Relaxed structures: P-3m1 Ta2C(01-11) on Pm-3m CoGa(110)

4 cells of Ta2C(01-11) on 6 of CoGa(110), with [1-213] along [001]; the film is strained by +1.2% and −3.3% in the plane and +1.0% along its normal. The learned potential PET-MAD placed the film on the substrate, for up to three pairs of terminations. DFT then relaxed up to 6 Å on each side of the interface, with the rest of the substrate held and the rest of the film rigid, and the same atoms of each slab alone.

The interface (20 C, 36 Co, 36 Ga and 40 Ta atoms), relaxed in r2SCAN+rVV10:
132
Lattice="-5.6716 0 0 -2.8358 -12.0312 0 0 0 35.84" pbc="T T F"
Ga -7.092 -8.02 6.863
Ga -4.256 -8.02 6.863
Ga -4.256 -4.01 6.863
Ga -1.42 -4.01 6.863
Ga -4.256 0.001 6.863
Ga -1.42 0.001 6.863
Co -5.672 -10.026 7.15
Co -2.837 -10.026 7.15
Co -5.672 -6.016 7.15
Co -2.837 -6.016 7.15
Co -5.672 -2.005 7.15
Co -2.837 -2.005 7.15
Ga -7.09 -10.028 9.038
Ga -4.254 -10.028 9.038
Ga -4.254 -6.017 9.038
Ga -1.419 -6.017 9.038
Ga -4.254 -2.007 9.038
Ga -1.419 -2.007 9.038
Co -5.673 -8.024 9.073
Co -2.837 -8.024 9.073
Co -5.673 -4.013 9.073
Co -2.837 -4.013 9.073
Co -2.837 -0.003 9.073
Co -0.001 -0.003 9.073
Ga -7.09 -8.021 11.03
Ga -4.254 -8.021 11.03
Ga -4.254 -4.01 11.03
Ga -1.418 -4.01 11.03
Ga -4.254 0 11.03
Ga -1.418 0 11.03
Co -5.671 -10.027 11.053
Co -2.835 -10.027 11.053
Co -5.671 -6.016 11.053
Co -2.835 -6.016 11.053
Co -5.671 -2.006 11.053
Co -2.835 -2.006 11.053
Co -5.678 -8.024 13.013
Co -2.836 -8.01 13.043
Ga -4.252 -6.003 13.049
Ga -1.414 -5.999 13.036
Co -2.832 -4.004 13.047
Ga -4.252 -1.995 13.033
Ga -1.412 -1.997 12.998
Co -5.668 -12.024 13.059
Co -2.838 -12.017 13.053
Ga -7.092 -10.032 13.055
Ga -4.254 -10.034 13.051
Co -5.668 -4.003 13.068
Co -2.848 -10.032 15.047
Ga -7.053 -8.02 15.014
Ga -4.317 -8.027 14.99
Co -5.686 -5.989 15.039
Co -2.801 -5.978 15.03
Co -5.714 -1.989 14.97
Co -2.774 -2.002 14.953
Ga -7.097 -12.021 15.097
Co -5.671 -10.054 15.061
Ga -4.25 -4.022 15.101
Ga -1.366 -4.003 15.129
Ga -4.246 -12.02 15.152
Co -2.874 -8.032 16.803
Ga -4.247 -2.076 16.775
Ga -4.256 -6.089 17.005
Ga -7.045 -9.967 17.105
Co -5.685 -8.007 17.051
Co -2.721 -4.007 17.104
Ga -4.194 -10.067 17.233
Ga -7.089 -6.071 17.183
Ga -1.489 -2.001 17.151
Co -5.615 -0.162 17.208
Co -2.887 0 17.204
Co -5.472 -4.08 17.544
Ta -2.291 -8.184 19.164
Ta -3.023 -5.179 19.299
Ta -3.735 -2.182 19.275
Ta -7.275 -11.235 19.405
C -4.848 -4.047 19.444
C -5.532 -1.044 19.393
C -3.372 -10.04 19.504
C -4.057 -7.055 19.529
Ta -4.47 -11.931 19.56
Ta -5.153 -8.904 19.639
Ta -5.863 -5.969 19.644
Ta -0.969 -2.921 19.689
Ta -4.621 -3.979 21.646
Ta -3.187 -9.988 21.669
Ta -3.881 -6.984 21.681
Ta -5.334 -0.972 21.66
C -4.296 -11.879 21.802
C -4.998 -8.875 21.818
C -5.707 -5.869 21.822
C -0.763 -2.862 21.832
Ta -6.107 -10.76 22.026
Ta -6.825 -7.767 22.015
Ta -1.866 -4.756 22.027
Ta -2.589 -1.727 22.006
Ta -4.053 -11.809 23.996
Ta -4.762 -8.801 23.996
Ta -5.471 -5.793 23.996
Ta -6.18 -2.785 23.996
C -5.879 -10.708 24.206
C -6.588 -7.7 24.206
C -1.626 -4.693 24.206
C -2.335 -1.685 24.206
Ta -7.703 -9.608 24.42
Ta -2.74 -6.6 24.42
Ta -3.449 -3.592 24.42
Ta -4.158 -0.585 24.42
Ta -5.63 -10.669 26.402
Ta -6.338 -7.661 26.402
Ta -1.376 -4.654 26.402
Ta -2.085 -1.646 26.402
C -7.45 -9.538 26.596
C -2.488 -6.531 26.596
C -3.197 -3.523 26.596
C -3.906 -0.515 26.596
Ta -2.887 -11.416 26.733
Ta -3.595 -8.408 26.733
Ta -4.304 -5.401 26.733
Ta -5.013 -2.393 26.733
Ta -7.325 -9.508 28.719
Ta -2.363 -6.5 28.719
Ta -3.072 -3.492 28.719
Ta -3.781 -0.484 28.719
C -2.726 -11.359 29.037
Ta -4.476 -10.197 29.007
C -3.435 -8.351 29.037
Ta -5.184 -7.189 29.007
C -4.144 -5.343 29.037
Ta -5.893 -4.182 29.007
C -4.853 -2.336 29.037
Ta -0.931 -1.174 29.007

The strained slab of P-3m1 Ta2C(01-11) alone (20 C and 40 Ta atoms), relaxed in r2SCAN+rVV10:
60
Lattice="-5.6716 0 0 -2.8358 -12.0312 0 0 0 23.04" pbc="T T F"
Ta -7.298 -11.173 6.699
C -3.414 -10.032 6.651
Ta -2.335 -8.165 6.699
C -4.123 -7.024 6.651
Ta -3.044 -5.157 6.699
C -4.832 -4.017 6.651
Ta -3.753 -2.15 6.699
C -5.541 -1.009 6.651
Ta -4.474 -11.893 7.002
Ta -5.183 -8.885 7.002
Ta -5.892 -5.877 7.002
Ta -0.929 -2.869 7.002
Ta -3.196 -9.961 8.966
Ta -3.905 -6.953 8.966
Ta -4.614 -3.946 8.966
Ta -5.323 -0.938 8.966
C -4.302 -11.855 9.147
C -5.011 -8.847 9.147
C -5.72 -5.839 9.147
C -0.758 -2.832 9.147
Ta -6.126 -10.739 9.347
Ta -6.835 -7.731 9.347
Ta -1.872 -4.723 9.347
Ta -2.581 -1.715 9.347
Ta -4.046 -11.782 11.309
Ta -4.755 -8.774 11.309
Ta -5.464 -5.767 11.309
Ta -6.173 -2.759 11.309
C -5.872 -10.682 11.519
C -6.581 -7.674 11.519
C -1.619 -4.667 11.519
C -2.328 -1.659 11.519
Ta -7.696 -9.582 11.734
Ta -2.733 -6.574 11.734
Ta -3.442 -3.566 11.734
Ta -4.151 -0.558 11.734
Ta -5.622 -10.643 13.716
Ta -6.331 -7.635 13.716
Ta -1.369 -4.627 13.716
Ta -2.078 -1.62 13.716
C -7.443 -9.512 13.91
C -2.481 -6.504 13.91
C -3.19 -3.497 13.91
C -3.899 -0.489 13.91
Ta -2.88 -11.39 14.047
Ta -3.588 -8.382 14.047
Ta -4.297 -5.374 14.047
Ta -5.006 -2.367 14.047
Ta -7.318 -9.481 16.032
Ta -2.356 -6.473 16.032
Ta -3.065 -3.466 16.032
Ta -3.774 -0.458 16.032
Ta -4.468 -10.171 16.321
Ta -5.177 -7.163 16.321
Ta -5.886 -4.155 16.321
Ta -0.924 -1.148 16.321
C -2.719 -11.333 16.351
C -3.428 -8.325 16.351
C -4.137 -5.317 16.351
C -4.846 -2.309 16.351
